Relaxed surfaces of CdGaAlSe4 (I-4)

Miller indices refer to the conventional cell with roughly a = 5.9 Å, c = 10.9 Å. A slab's termination, or an adsorbate's site, needn't be the most stable one. Unless it was free, the lattice is the bulk crystal's, which may come from another functional.

A (101) slab (3 Al, 3 Cd, 3 Ga and 12 Se atoms), relaxed in r2SCAN+rVV10 with the first 7 atoms held:
21
Lattice="5.7743 0 0 -2.8872 6.0795 0 0 0 28.2596" pbc="T T F"
Se 1.371 5.396 12.272
Cd 2.887 3.337 12.949
Se 1.313 1.305 13.575
Al 0 5.691 14.219
Se -1.371 3.902 15.041
Ga 0 1.966 15.49
Se 4.461 0.003 15.988
Se 4.086 2.021 7.062
Cd 5.478 0.319 8.285
Se 1.336 4.082 8.487
Al 2.958 2.385 9.03
Se 1.601 0.617 10.038
Ga -0.012 4.684 10.362
Se 4.446 2.764 10.934
Se 1.321 2.643 17.432
Cd 2.913 0.658 17.98
Se -1.475 4.596 18.624
Al 0.016 2.844 19.417
Ga 2.545 5.047 20.08
Se 4.367 1.072 20.23
Se 1.43 3.384 21.231

A (100) slab (4 Al, 4 Cd, 4 Ga and 16 Se atoms), relaxed in r2SCAN+rVV10:
28
Lattice="5.7743 0 0 0 10.7003 0 0 0 26.1889" pbc="T T F"
Se 1.134 6.593 7.024
Se 4.345 9.407 7.311
Al 0.023 7.959 8.5
Cd 2.589 5.855 8.915
Ga 3.224 10.251 9.11
Se 4.217 1.504 10.048
Se 1.449 9.161 10.143
Se 1.355 3.868 10.258
Se 4.49 6.894 10.308
Ga 5.756 5.319 11.612
Cd 0.009 0.066 11.673
Al 2.872 2.685 11.673
Se 1.353 6.832 12.937
Se 4.457 3.872 13.031
Se 4.205 9.222 13.158
Se 1.534 1.482 13.252
Cd 2.878 5.416 14.516
Al 0.015 8.035 14.516
Ga 2.906 10.669 14.577
Se 4.172 1.544 15.881
Se 1.532 9.218 15.931
Se 1.438 3.811 16.045
Se 4.444 6.854 16.141
Ga 5.438 4.901 17.079
Cd 0.299 0.504 17.274
Al 2.865 2.609 17.689
Se 4.317 4.057 18.878
Se 1.753 1.243 19.164

A (211) slab (5 Al, 5 Cd, 5 Ga and 20 Se atoms), relaxed in r2SCAN+rVV10 with the first 13 atoms held:
35
Lattice="6.7302 0 0 -0.7011 10.5589 0 0 0 26.7984" pbc="T T F"
Se 3.693 9.522 11.227
Al 5.141 5.197 11.583
Se 2.936 6.005 12.078
Cd 4.253 1.414 12.211
Se 1.743 2.198 12.495
Se 0.508 9.05 13.043
Ga 1.776 4.408 13.466
Se 6.17 4.95 13.737
Al 0.888 0.625 14.093
Se 5.413 1.433 14.588
Cd 6.029 7.401 14.721
Se 3.519 8.185 15.006
Se 2.985 4.478 15.553
Se 4.507 0.852 7.597
Se 3.104 7.59 7.793
Se 1.647 3.832 8.116
Ga 3.501 2.644 8.674
Cd 0.173 1.757 8.826
Al 2.874 9.542 8.961
Se 0.465 9.991 9.128
Cd 1.937 6.213 9.605
Se 6.059 6.685 10.001
Se 5.134 3.111 10.386
Ga 6.018 8.911 10.969
Ga 3.6 10.361 16.044
Se 1.953 0.404 16.214
Al 2.673 6.61 16.629
Se 0.438 7.405 17.139
Cd 1.994 2.808 17.416
Se 6.152 3.486 17.509
Ga 5.682 5.728 17.913
Se 4.677 10.353 18.149
Al 4.743 1.944 18.687
Se 3.698 6.515 18.746
Se 2.945 2.685 19.804

A (102) slab (6 Al, 6 Cd, 6 Ga and 24 Se atoms), relaxed in r2SCAN+rVV10 with the first 14 atoms held:
42
Lattice="5.7743 0 0 0 15.7439 0 0 0 24.5537" pbc="T T F"
Se 4.461 1.618 11.115
Se 4.201 9.383 11.214
Ga 0 3.636 11.276
Al 0 7.572 11.276
Cd 0 11.508 11.276
Se 4.258 13.676 11.3
Se 4.404 5.613 11.477
Se 1.574 7.372 13.077
Cd 2.887 1.518 13.239
Ga 2.887 9.39 13.239
Al 2.887 13.326 13.239
Se 1.313 15.137 13.176
Se 1.371 3.686 13.262
Se 1.516 11.367 13.439
Se 4.576 9.846 6.814
Se 4.356 5.934 7.016
Se 3.892 2.007 7.136
Se 4.293 13.623 7.328
Ga 5.348 7.824 7.754
Al 5.517 11.677 7.801
Cd 5.517 0.286 7.908
Al 2.931 1.888 9.241
Se 1.289 3.645 9.241
Cd 2.973 5.69 9.177
Se 1.65 11.538 9.155
Se 1.346 7.949 9.349
Ga 2.875 13.649 9.318
Se 1.571 15.611 9.641
Se 4.291 5.147 14.993
Se 4.44 13.131 15.03
Al 0.023 3.207 15.208
Cd 5.754 7.297 15.188
Se 4.325 9.507 15.213
Ga 0.074 15.159 15.311
Se 4.354 1.353 15.421
Ga 2.544 5.118 16.526
Al 2.638 9.251 16.831
Cd 2.481 13.057 16.814
Se 1.396 3.243 17.142
Se 1.156 15.142 17.349
Se 1.607 7.161 17.352
Se 1.664 10.889 17.982
